Relaxed structures: P4/nmm ZrS(001) on Fm-3m CdO(100)

4 cells of ZrS(001) on 5 of CdO(100), with [010] along [01-3]; the film is strained by +3.6% and +3.6% in the plane and −4.2% along its normal. The learned potential PET-MAD placed the film on the substrate, for up to three pairs of terminations. DFT then relaxed up to 6 Å on each side of the interface, with the rest of the substrate held and the rest of the film rigid, and the same atoms of each slab alone.

The interface (50 Cd, 50 O, 24 S and 24 Zr atoms), relaxed in r2SCAN+rVV10:
148
Lattice="3.3274 6.6548 0 -6.6548 3.3274 0 0 0 51.2" pbc="T T F"
Cd -1.663 1.662 6.607
O -3.328 3.326 6.599
O 0 3.326 6.599
Cd -4.99 4.989 6.607
Cd -1.663 4.989 6.607
Cd 1.665 4.989 6.607
O -3.328 6.654 6.599
O 0 6.654 6.599
O 3.327 6.654 6.599
Cd -1.663 8.317 6.607
O -1.668 1.662 8.943
Cd -3.33 3.325 8.93
Cd -0.003 3.325 8.93
O -4.995 4.989 8.943
O -1.668 4.989 8.943
O 1.66 4.989 8.943
Cd -3.33 6.653 8.93
Cd -0.003 6.653 8.93
Cd 3.325 6.653 8.93
O -1.668 8.317 8.943
O 0 0 11.271
Cd -1.664 1.664 11.271
O -3.327 3.327 11.271
O 0 3.327 11.271
Cd -4.991 4.991 11.271
Cd -1.664 4.991 11.271
Cd 1.664 4.991 11.271
O -3.327 6.655 11.271
O 0 6.655 11.271
Cd -1.664 8.319 11.271
Cd 0 0 13.624
O -1.664 1.664 13.624
Cd -3.327 3.327 13.624
Cd 0 3.327 13.624
O -4.991 4.991 13.624
O -1.664 4.991 13.624
O 1.664 4.991 13.624
Cd -3.327 6.655 13.624
Cd 0 6.655 13.624
O -1.664 8.319 13.624
O 0 0 15.976
Cd -1.664 1.664 15.976
O -3.327 3.327 15.976
O 0 3.327 15.976
Cd -4.991 4.991 15.976
Cd -1.664 4.991 15.976
Cd 1.664 4.991 15.976
O -3.327 6.655 15.976
O 0 6.655 15.976
Cd -1.664 8.319 15.976
Cd 0 0 18.329
O -1.664 1.664 18.329
Cd -3.327 3.327 18.329
Cd 0 3.327 18.329
O -4.991 4.991 18.329
O -1.664 4.991 18.329
O 1.664 4.991 18.329
Cd -3.327 6.655 18.329
Cd 0 6.655 18.329
O -1.664 8.319 18.329
O 0 0 20.682
Cd -1.664 1.664 20.682
O -3.327 3.327 20.682
O 0 3.327 20.682
Cd -4.991 4.991 20.682
Cd -1.664 4.991 20.682
Cd 1.664 4.991 20.682
O -3.327 6.655 20.682
O 0 6.655 20.682
Cd -1.664 8.319 20.682
Cd 0 0 23.035
O -1.664 1.664 23.035
Cd -3.327 3.327 23.035
Cd 0 3.327 23.035
O -4.991 4.991 23.035
O -1.664 4.991 23.035
O 1.664 4.991 23.035
Cd -3.327 6.655 23.035
Cd 0 6.655 23.035
O -1.664 8.319 23.035
O -3.227 3.285 25.346
O -6.602 3.422 25.34
O -0.058 6.547 25.344
O -3.432 6.724 25.336
Cd -1.658 8.326 25.304
Cd -1.64 1.648 25.382
Cd -1.668 4.95 25.384
Cd -4.972 5.018 25.386
Cd 1.62 5 25.385
O 0.002 3.315 25.901
O -1.666 8.324 27.526
Cd -2.906 6.348 27.66
Cd 2.997 6.254 27.69
Cd 0.323 7.156 27.727
Cd -3.802 3.676 27.756
Cd -0.085 3.185 28.137
O -0.799 5.523 28.863
O -4.411 7.527 28.865
O -2.224 2.621 28.958
O -5.901 4.413 28.951
Zr -0.917 5.741 30.749
Zr -4.092 7.631 30.744
S -1.6 8.291 30.71
S -3.404 5.079 30.795
S 1.569 6.7 30.814
Zr -2.449 2.621 30.93
Zr -5.873 4.077 30.912
S 0.099 3.351 31.014
Zr -1.871 8.606 33.334
Zr -3.174 4.702 33.379
Zr 1.992 6.65 33.389
Zr -0.447 3.356 33.5
S -5.733 4.453 33.628
S -0.823 5.952 33.581
S -4.213 7.395 33.569
S -2.674 2.198 33.657
S -0.022 3.339 36.006
S -3.35 5.003 36.006
S 1.642 6.667 36.006
S -1.686 8.33 36.006
Zr -2.518 2.51 36.429
Zr -5.846 4.173 36.429
Zr -0.855 5.837 36.429
Zr -4.182 7.501 36.429
Zr -0.025 3.336 38.621
Zr -3.353 5 38.621
Zr 1.638 6.663 38.621
Zr -1.689 8.327 38.621
S -2.519 2.5 39.041
S -5.847 4.164 39.041
S -0.856 5.828 39.041
S -4.183 7.491 39.041
S -0.016 3.332 41.333
S -3.343 4.996 41.333
S 1.648 6.659 41.333
S -1.68 8.323 41.333
Zr -2.513 2.499 41.898
Zr -5.84 4.163 41.898
Zr -0.849 5.827 41.898
Zr -4.177 7.49 41.898
Zr -0.035 3.308 43.892
Zr -3.363 4.972 43.892
Zr 1.628 6.636 43.892
Zr -1.699 8.299 43.892
S -2.528 2.474 44.544
S -5.855 4.138 44.544
S -0.864 5.802 44.544
S -4.192 7.466 44.544

The strained slab of P4/nmm ZrS(001) alone (24 S and 24 Zr atoms), relaxed in r2SCAN+rVV10:
48
Lattice="3.3274 6.6548 0 -6.6548 3.3274 0 0 0 28" pbc="T T F"
S -0.107 3.212 7.042
S -3.455 4.941 7.047
S 1.536 6.604 7.046
S -1.771 8.203 7.043
Zr -2.712 2.447 7.657
Zr -5.995 3.988 7.658
Zr -1.004 5.651 7.658
Zr -4.376 7.439 7.657
Zr 0.247 3.452 9.702
Zr -3.031 4.99 9.706
Zr 1.96 6.653 9.706
Zr -1.416 8.443 9.702
S -2.258 2.506 10.202
S -5.605 4.243 10.204
S -0.614 5.906 10.204
S -3.922 7.497 10.202
S -0.005 3.295 12.489
S -3.332 4.958 12.489
S 1.659 6.622 12.489
S -1.669 8.286 12.489
Zr -2.501 2.465 12.912
Zr -5.829 4.129 12.912
Zr -0.838 5.793 12.912
Zr -4.165 7.456 12.912
Zr -0.008 3.291 15.103
Zr -3.335 4.955 15.103
Zr 1.656 6.619 15.103
Zr -1.672 8.283 15.103
S -2.502 2.456 15.524
S -5.83 4.12 15.524
S -0.839 5.783 15.524
S -4.166 7.447 15.524
S 0.001 3.287 17.815
S -3.326 4.951 17.815
S 1.665 6.615 17.815
S -1.662 8.279 17.815
Zr -2.496 2.455 18.38
Zr -5.823 4.118 18.38
Zr -0.832 5.782 18.38
Zr -4.159 7.446 18.38
Zr -0.018 3.264 20.375
Zr -3.346 4.928 20.375
Zr 1.645 6.591 20.375
Zr -1.682 8.255 20.375
S -2.511 2.43 21.027
S -5.838 4.094 21.027
S -0.847 5.757 21.027
S -4.174 7.421 21.027
